Relaxed surfaces of SrLaMnSbO6 (Pc)

Miller indices refer to the conventional cell with roughly a = 5.7 Å, b = 5.9 Å, c = 10.0 Å, beta = 125.1°. A slab's termination, or an adsorbate's site, needn't be the most stable one. Unless it was free, the lattice is the bulk crystal's, which may come from another functional.

A (11-2) slab (8 La, 8 Mn, 48 O, 8 Sb and 8 Sr atoms, net moment 1.8 μB), relaxed in r2SCAN+U with the first 33 atoms held:
80
Lattice="8.109 0 0 3.9933 9.0339 0 0 0 30.0018" pbc="T T F"
O 6.529 5.659 12.249
La 0.704 1.4 12.59
Sr 4.875 1.423 12.614
O 3.111 6.131 12.792
O 8.919 4.271 12.962
O 10.742 8.865 13.115
Mn 2.946 4.052 13.348
Sb 6.975 4.068 13.374
O 7.338 8.286 13.628
O 2.655 1.972 13.902
O 5.054 3.896 13.881
La 9.124 6.662 14.076
Sr 5.099 6.723 14.175
O 7.398 2.421 14.4
O 7.307 5.262 14.935
O 0.994 0.052 15.067
Sb 2.94 0.451 15.169
Mn 6.964 0.461 15.193
O 4.866 0.941 15.326
O 2.619 4.733 15.394
O 10.525 7.477 15.872
La 4.7 3.218 16.214
Sr 8.871 3.241 16.238
O 7.106 7.949 16.416
O 4.806 6.089 16.586
O 2.635 1.649 16.739
Sb 2.862 5.886 16.997
Mn 6.942 5.87 16.971
O 7.341 1.07 17.251
O 6.651 3.79 17.526
O 9.05 5.715 17.505
La 5.011 8.48 17.699
Sr 9.095 8.541 17.799
Sb 6.995 5.76 7.843
Mn 2.954 5.744 8.052
O 4.945 5.865 8.052
O 9.23 6.447 8.164
O 2.876 0.838 8.309
O 2.791 3.911 8.889
O 7.121 4.246 9.109
Sr 5.001 8.486 9.112
La 8.745 8.571 9.1
O 6.907 6.995 9.461
O 4.98 2.229 9.582
Sb 2.967 2.167 9.741
Mn 7.036 2.25 9.815
O 3.335 6.471 10.068
O 6.872 0.137 10.213
O 1 2.041 10.193
La 4.997 4.717 10.358
Sr 9.16 4.885 10.481
O 3.251 0.52 10.935
O 3.278 3.3 11.427
O 9.092 7.314 11.451
Mn 6.947 7.625 11.617
Sb 11.054 7.666 11.555
O 4.877 8.129 11.741
O 6.773 2.889 11.797
O 3.305 4.218 18.043
O 11.263 7.163 18.474
O 4.975 1.838 18.585
Mn 2.841 2.324 18.717
Sb 6.915 2.274 18.784
O 6.627 6.667 18.941
O 8.839 2.714 19.012
O 2.604 0.354 19.365
La 8.696 5.168 19.939
O 7.033 0.628 20.076
Sr 4.732 5.086 20.088
O 8.894 7.966 20.25
O 6.522 3.259 20.432
Mn 10.901 7.7 20.422
O 3.123 2.826 20.57
Sb 6.784 7.719 20.634
O 4.771 7.788 20.761
O 10.647 5.964 20.876
La 4.755 1.325 21.03
Sr 1.073 1.333 21.174
O 7.097 6.021 21.451
O 3.014 0.056 22.008

A (010) slab (8 La, 8 Mn, 48 O, 8 Sb and 8 Sr atoms), relaxed in r2SCAN+U:
80
Lattice="9.8772 0 0 3.3203 9.3064 0 0 0 26.7867" pbc="T T F"
O 6.052 2.277 8.081
O 9.142 4.16 8.149
O 2.773 6.93 8.081
O 5.863 8.813 8.149
Sr 4.797 0.084 8.796
Sr 11.396 4.737 8.796
O 9.486 0.393 8.862
O 6.208 5.046 8.862
Mn 1.645 1.046 9.06
O 3.471 2.236 9.122
Mn 8.243 5.7 9.06
O 10.07 6.889 9.122
La 8.236 2.465 9.177
Sb 5.027 3.493 9.157
La 4.957 7.118 9.177
Sb 11.626 8.146 9.157
O 7.031 0.049 10.075
O 3.752 4.702 10.075
O 10.815 2.77 10.326
O 7.536 7.423 10.326
O 5.772 2.83 10.808
O 12.371 7.483 10.808
O 2.108 0.087 10.892
O 8.707 4.74 10.892
La 3.191 2.408 11.669
La 9.79 7.061 11.669
O 8.514 2.087 11.766
O 5.236 6.74 11.766
Mn 6.594 1.202 11.929
Sb 9.857 3.521 11.948
Mn 3.315 5.855 11.929
Sb 6.579 8.174 11.948
O 4.574 0.385 12.015
O 11.173 5.038 12.015
Sr 0.013 0.032 12.243
Sr 6.612 4.686 12.243
O 1.21 2.405 13.056
O 7.808 7.058 13.056
O 4.023 4.19 13.156
O 10.621 8.843 13.156
O 8.961 4.19 13.63
O 5.683 8.843 13.63
O 6.148 2.405 13.731
O 2.87 7.058 13.731
Sr 4.952 0.032 14.544
Sr 1.673 4.686 14.544
O 9.512 0.385 14.772
Sb 4.919 3.521 14.839
O 6.234 5.038 14.772
Sb 11.517 8.174 14.839
Mn 1.655 1.202 14.858
Mn 8.254 5.855 14.858
O 3.576 2.087 15.021
O 10.174 6.74 15.021
La 8.13 2.408 15.118
La 4.852 7.061 15.118
O 7.047 0.087 15.894
O 3.768 4.74 15.894
O 10.711 2.83 15.978
O 7.433 7.483 15.978
O 5.876 2.77 16.461
O 12.475 7.423 16.461
O 2.092 0.049 16.712
O 8.691 4.702 16.712
La 3.297 2.465 17.609
Sb 9.966 3.493 17.629
La 9.896 7.118 17.609
Sb 6.687 8.146 17.629
Mn 6.583 1.046 17.727
O 8.41 2.236 17.664
Mn 3.305 5.7 17.727
O 5.131 6.889 17.664
O 4.548 0.393 17.925
O 11.146 5.046 17.925
Sr 9.736 0.084 17.991
Sr 6.458 4.737 17.991
O 4.203 4.16 18.638
O 10.802 8.813 18.638
O 1.113 2.277 18.705
O 7.712 6.93 18.705

A (011) slab (12 La, 12 Mn, 72 O, 12 Sb and 12 Sr atoms), relaxed in r2SCAN+U with the first 44 atoms held:
120
Lattice="9.9272 0 0 0.0038 11.3843 0 0 0 29.689" pbc="T T F"
Mn 7.386 0.058 12.474
Mn 2.392 2.904 12.517
Mn 7.388 5.75 12.474
Mn 2.394 8.596 12.517
O 1.377 1.135 13.286
O 1.379 6.827 13.286
Sr 9.128 2.858 13.506
Sr 9.13 8.55 13.506
O 4.216 2.477 13.59
O 4.218 8.17 13.59
O 6.129 4.46 13.702
O 6.131 10.152 13.702
Sr 3.931 0.012 13.831
O 6.902 1.733 13.785
Sr 3.933 5.704 13.831
O 6.904 7.425 13.785
O 8.992 5.324 13.854
O 8.994 11.016 13.854
O 1.687 4.138 14.139
O 1.689 9.831 14.139
Sb 0.736 0.055 14.835
Sb 0.738 5.747 14.835
Sb 5.686 2.901 14.857
Sb 5.688 8.593 14.857
O 9.715 1.614 15.627
O 9.717 7.307 15.627
La 7.474 0.116 15.8
La 7.476 5.808 15.8
O 2.37 0.575 15.865
O 2.372 6.267 15.865
O 5.333 1.293 15.98
O 4.427 3.981 15.963
O 5.335 6.985 15.98
O 4.429 9.673 15.963
O 7.188 3.421 16.069
O 7.19 9.113 16.069
La 2.209 2.962 16.223
La 2.211 8.655 16.223
O 0.117 4.579 16.333
O 0.119 10.272 16.333
Mn 4.026 0.059 17.172
Mn 8.96 2.905 17.215
Mn 4.028 5.751 17.172
Mn 8.962 8.597 17.215
Mn 5.763 2.811 8.215
Mn 5.765 8.503 8.215
O 4.514 1.415 8.583
O 4.516 7.107 8.583
Sr 2.324 2.851 8.913
Sr 2.326 8.543 8.913
O 7.481 2.477 8.991
O 7.482 8.169 8.991
O 0.287 1.688 9.206
O 9.541 4.512 9.222
O 2.506 5.239 9.199
O 0.289 7.38 9.206
O 9.543 10.204 9.222
O 2.508 10.931 9.199
Sr 7.502 0.042 9.269
O 5.281 4.374 9.295
Sr 7.504 5.734 9.269
O 5.283 10.066 9.295
Sb 4.117 0.122 10.073
Sb 4.119 5.814 10.073
Sb 9.051 2.908 10.16
Sb 9.053 8.6 10.16
La 0.89 0.096 10.927
La 0.892 5.789 10.927
O 3.128 1.622 10.951
O 3.13 7.314 10.951
O 5.752 0.65 11.11
O 5.753 6.342 11.11
O 8.618 1.314 11.321
O 7.776 3.986 11.339
O 8.62 7.006 11.321
O 7.778 9.678 11.339
O 0.634 3.382 11.45
O 0.636 9.074 11.45
La 5.597 3.004 11.509
La 5.598 8.696 11.509
O 3.663 4.546 11.608
O 3.665 10.238 11.608
O 8.038 1.164 18.021
O 8.041 6.856 18.021
Sr 5.718 2.87 18.154
Sr 5.719 8.562 18.154
Sr 0.616 0.083 18.326
Sr 0.618 5.775 18.326
O 0.893 2.51 18.377
O 0.895 8.203 18.377
O 2.767 4.506 18.534
O 5.686 5.358 18.498
O 2.769 10.198 18.533
O 5.688 11.05 18.498
O 3.55 1.749 18.612
O 3.552 7.441 18.612
O 8.291 4.175 18.804
O 8.293 9.868 18.804
Sb 7.352 0.094 19.526
Sb 7.354 5.786 19.526
Sb 2.309 2.912 19.715
Sb 2.311 8.605 19.715
O 6.454 1.666 20.278
O 6.456 7.358 20.278
La 4.268 0.055 20.433
La 4.27 5.746 20.433
O 9.026 0.631 20.596
O 9.028 6.323 20.596
O 2.113 1.187 20.796
La 8.397 2.991 20.792
O 0.792 3.797 20.805
O 2.115 6.879 20.796
La 8.399 8.683 20.792
O 0.794 9.49 20.805
O 3.653 3.612 20.912
O 3.655 9.304 20.912
O 6.719 4.638 20.978
O 6.721 10.33 20.978
Mn 0.779 5.647 21.409
Mn 0.781 11.339 21.41

A (111) slab (16 La, 16 Mn, 96 O, 16 Sb and 16 Sr atoms), relaxed in r2SCAN+U with the first 64 atoms held:
160
Lattice="8.109 0 0 0.2306 22.8889 0 0 0 26.729" pbc="T T F"
O 5.105 3.563 11.5
O 5.22 15.008 11.5
La 5.128 0.874 11.749
La 5.244 12.318 11.749
Sr 1.104 0.798 11.838
Sr 1.219 12.243 11.838
Mn 2.966 3.572 11.928
Sb 7.051 3.591 11.912
O 5.169 8.765 11.921
Mn 3.061 9.321 11.902
Sb 7.09 9.3 11.925
Mn 3.081 15.016 11.928
Sb 7.167 15.036 11.912
O 5.285 20.209 11.921
Sb 7.206 20.745 11.925
Mn 3.177 20.765 11.902
Sr 0.877 6.322 12.036
La 4.815 6.337 12.006
O 0.926 9.755 11.989
Sr 0.992 17.766 12.036
La 4.931 17.782 12.006
O 1.041 21.2 11.989
O 0.868 3.595 12.426
O 0.983 15.04 12.426
O 6.766 5.27 12.96
O 6.881 16.715 12.96
O 6.644 10.867 13.085
O 6.76 22.311 13.085
O 3.343 1.807 13.151
O 2.735 7.59 13.189
O 3.458 13.252 13.151
O 2.85 19.035 13.189
O 6.746 2.475 13.54
O 3.4 4.938 13.542
O 7.422 8.191 13.547
O 6.862 13.919 13.54
O 3.515 16.382 13.542
O 7.538 19.636 13.547
O 3.226 10.498 13.703
O 3.341 21.943 13.703
O 0.991 0.69 14.361
O 1.107 12.135 14.361
La 1.13 9.445 14.609
La 1.246 20.89 14.609
Sr 5.215 9.37 14.698
Sr 5.33 20.814 14.698
Sb 2.938 0.718 14.772
Mn 6.962 0.699 14.788
O 1.056 5.892 14.781
Sb 2.977 6.427 14.785
Mn 7.057 6.448 14.762
O 4.921 6.882 14.85
Mn 7.077 12.143 14.788
Sb 3.053 12.163 14.772
O 1.171 17.336 14.781
Sb 3.092 17.872 14.785
Mn 7.172 17.892 14.762
O 5.037 18.327 14.85
Sr 4.873 3.449 14.896
La 0.702 3.464 14.867
La 0.817 14.909 14.867
Sr 4.988 14.893 14.896
O 4.864 0.722 15.287
O 4.979 12.167 15.287
O 7.296 2.675 8.028
O 3.143 4.687 8.022
O 3.203 10.431 8.001
O 7.411 14.119 8.028
O 3.258 16.131 8.022
O 3.318 21.875 8.001
O 7.173 8.396 8.091
O 7.289 19.84 8.091
O 1.076 6.322 8.744
O 1.191 17.766 8.744
La 0.909 3.676 8.841
La 1.024 15.12 8.841
Sr 5.175 3.577 8.938
Sr 5.29 15.022 8.938
Mn 7.075 0.918 9.017
La 0.815 9.235 9.039
Mn 7.19 12.363 9.017
La 0.93 20.679 9.039
O 0.978 0.292 9.126
Sb 2.966 0.51 9.12
O 4.89 1.042 9.107
Sb 2.996 6.25 9.126
Mn 7.113 6.629 9.098
Sr 5.089 9.178 9.066
O 1.094 11.736 9.126
Sb 3.081 11.954 9.12
O 5.005 12.486 9.107
Sb 3.112 17.694 9.126
Mn 7.228 18.073 9.098
Sr 5.204 20.623 9.066
O 4.982 6.418 9.36
O 5.098 17.862 9.36
O 2.872 8.068 9.899
O 2.988 19.513 9.899
O 2.62 2.29 9.966
O 2.735 13.734 9.966
O 7.385 4.73 10.279
O 6.833 10.498 10.322
O 7.5 16.174 10.279
O 6.948 21.943 10.322
O 2.826 5.345 10.825
O 7.511 7.777 10.772
O 3.36 11.077 10.827
O 2.941 16.789 10.825
O 7.627 19.222 10.772
O 3.475 22.522 10.827
O 7.23 1.935 10.864
O 7.345 13.379 10.864
O 2.664 2.404 15.766
O 6.826 4.672 15.85
O 7.375 10.377 15.84
O 2.779 13.848 15.766
O 6.941 16.116 15.85
O 7.491 21.821 15.84
O 2.521 8.009 15.873
O 2.636 19.454 15.873
O 3.27 5.262 16.409
O 2.749 10.993 16.401
O 3.385 16.706 16.409
O 2.864 22.437 16.401
O 7.327 2.032 16.584
O 7.442 13.477 16.584
O 7.166 7.675 16.759
O 7.282 19.12 16.759
O 5.125 9.347 17.375
O 5.24 20.791 17.375
Sb 7.109 9.495 17.543
Sb 7.224 20.939 17.543
O 5.105 3.227 17.637
Mn 2.913 3.393 17.638
Sb 7.001 3.771 17.558
O 0.869 3.91 17.6
La 4.985 6.598 17.576
Mn 2.94 9.143 17.602
O 5.221 14.671 17.637
Mn 3.029 14.838 17.638
Sb 7.116 15.216 17.558
O 0.984 15.355 17.6
La 5.1 18.042 17.576
Mn 3.055 20.588 17.602
La 4.769 0.723 17.73
Sr 1.102 6.512 17.728
La 4.885 12.167 17.73
Sr 1.217 17.956 17.728
Sr 0.92 0.641 17.859
Sr 1.035 12.086 17.859
O 0.879 9.348 18.012
O 0.994 20.792 18.012
O 2.975 1.622 18.604
O 6.791 5.327 18.646
O 3.237 7.411 18.565
O 6.88 11.096 18.604
O 3.09 13.067 18.604
O 6.906 16.772 18.646
O 3.352 18.856 18.565
O 6.995 22.541 18.604

A (11-3) slab (16 La, 16 Mn, 96 O, 16 Sb and 16 Sr atoms), relaxed in r2SCAN+U with the first 64 atoms held:
160
Lattice="8.109 0 0 -0.24 22.8822 0 0 0 26.8791" pbc="T T F"
O 0.693 10.804 11.592
O 0.573 22.245 11.592
La 1.017 1.984 11.891
La 0.897 13.425 11.891
Sr 5.102 2.073 11.966
Sb 6.936 5.008 12.034
O 0.753 5.522 12.028
Mn 2.829 10.718 12.027
Sb 6.857 10.742 12.047
Sr 4.982 13.514 11.966
Sb 6.816 16.449 12.034
O 0.633 16.963 12.028
Mn 2.709 22.159 12.027
Sb 6.737 22.183 12.047
O 4.989 4.597 12.064
Mn 2.851 5.024 12.053
La 0.587 7.963 12.149
O 4.869 16.038 12.064
Mn 2.731 16.465 12.053
La 0.467 19.404 12.149
Sr 4.757 7.993 12.164
Sr 4.637 19.434 12.164
O 4.936 10.74 12.583
O 4.816 22.181 12.583
O 7.309 0.928 13.15
O 6.631 6.641 13.144
O 7.189 12.369 13.15
O 6.511 18.082 13.144
O 2.537 8.921 13.212
O 2.417 20.362 13.212
O 2.418 3.326 13.337
O 2.298 14.767 13.337
O 7.28 9.505 13.542
O 7.16 20.946 13.542
O 7.109 3.946 13.703
O 6.989 15.387 13.703
O 2.622 0.571 13.752
O 3.227 6.255 13.813
O 2.502 12.012 13.752
O 3.107 17.696 13.813
O 4.808 2.235 14.453
O 4.688 13.676 14.453
Sr 0.988 4.946 14.827
La 5.013 4.856 14.752
La 4.893 16.297 14.752
Sr 0.868 16.387 14.827
Mn 6.944 2.149 14.888
Sb 2.864 2.173 14.908
O 0.876 7.469 14.925
Sb 2.823 7.88 14.895
Mn 6.846 7.896 14.915
O 4.748 8.394 14.889
Sb 2.744 13.614 14.908
Mn 6.824 13.591 14.888
O 0.756 18.91 14.925
Sb 2.703 19.321 14.895
Mn 6.726 19.338 14.915
O 4.628 19.836 14.889
La 4.582 10.835 15.01
Sr 0.644 10.865 15.025
Sr 0.524 22.306 15.025
La 4.462 22.276 15.01
O 0.943 2.171 15.444
O 0.823 13.612 15.444
O 3.12 0.402 8.123
O 3 11.844 8.123
O 6.79 4.166 8.249
O 2.816 6.108 8.218
O 6.854 9.789 8.175
O 6.67 15.607 8.249
O 2.696 17.55 8.218
O 6.734 21.23 8.175
O 4.784 7.942 8.905
O 4.664 19.383 8.905
La 5.005 10.567 8.989
La 4.885 22.009 8.989
O 4.835 2.437 9.137
La 4.932 4.964 9.126
Sr 0.823 10.644 9.064
O 4.715 13.878 9.137
La 4.812 16.405 9.126
Sr 0.703 22.085 9.064
Sb 2.935 1.951 9.233
Mn 6.98 2.38 9.151
Sr 0.704 5.105 9.213
Mn 6.869 8.025 9.185
Sb 2.815 13.392 9.233
Mn 6.86 13.821 9.151
Sr 0.584 16.546 9.213
Mn 6.749 19.466 9.185
O 0.939 1.784 9.272
Sb 2.875 7.686 9.313
O 0.819 13.225 9.272
Sb 2.755 19.127 9.313
O 0.89 7.865 9.449
O 0.77 19.306 9.449
O 2.669 3.73 10.091
O 2.993 9.519 10.103
O 2.549 15.171 10.091
O 2.873 20.96 10.103
O 6.687 6.148 10.377
O 6.567 17.589 10.377
O 6.56 0.467 10.456
O 6.44 11.908 10.456
O 3.096 1.054 10.943
O 2.976 12.496 10.943
O 7.314 3.37 10.999
O 3.054 6.761 10.972
O 6.648 9.105 10.972
O 7.194 14.811 10.999
O 2.934 18.202 10.972
O 6.528 20.546 10.972
O 3.169 3.835 15.926
O 2.546 9.547 15.931
O 3.049 15.276 15.926
O 2.426 20.988 15.931
O 6.679 0.374 15.96
O 6.528 6.157 16.011
O 6.559 11.815 15.96
O 6.408 17.598 16.011
O 3.277 0.949 16.45
O 3.157 12.39 16.45
O 2.996 6.761 16.578
O 2.876 18.202 16.578
O 6.761 3.422 16.833
O 6.641 14.863 16.833
O 7.127 9.166 16.872
O 7.007 20.608 16.872
O 0.702 5.094 17.528
O 0.582 16.535 17.528
Mn 2.881 4.873 17.727
Sb 6.822 5.23 17.682
La 0.937 7.798 17.699
Sb 6.799 10.948 17.685
O 0.678 11.193 17.674
Mn 2.761 16.314 17.727
Sb 6.702 16.671 17.682
La 0.817 19.239 17.699
Sb 6.679 22.389 17.685
O 0.558 22.634 17.674
O 4.89 10.471 17.769
Mn 2.729 10.555 17.79
O 4.77 21.912 17.769
Mn 2.609 21.996 17.79
La 0.78 2.27 17.858
Sr 4.803 7.927 17.902
La 0.66 13.711 17.858
Sr 4.683 19.368 17.902
Sr 4.759 2.315 17.997
Sr 4.639 13.756 17.997
O 4.94 4.972 18.133
O 4.82 16.413 18.133
O 2.575 3.12 18.698
O 7.015 6.82 18.741
O 2.563 8.79 18.719
O 2.455 14.561 18.698
O 6.895 18.261 18.741
O 2.443 20.231 18.719
O 6.803 1.062 18.798
O 6.683 12.504 18.798
